Relaxed crystal structures

SiI3 (R-3), relaxed in r2SCAN:
{"group": "R-3", "cell": {"a": 7.391, "c": 22.96}, "sites": [["Si", "6c", 0, 0, 0.0511], ["I", "18f", 0.3103, -0.0088, 0.0841]]}
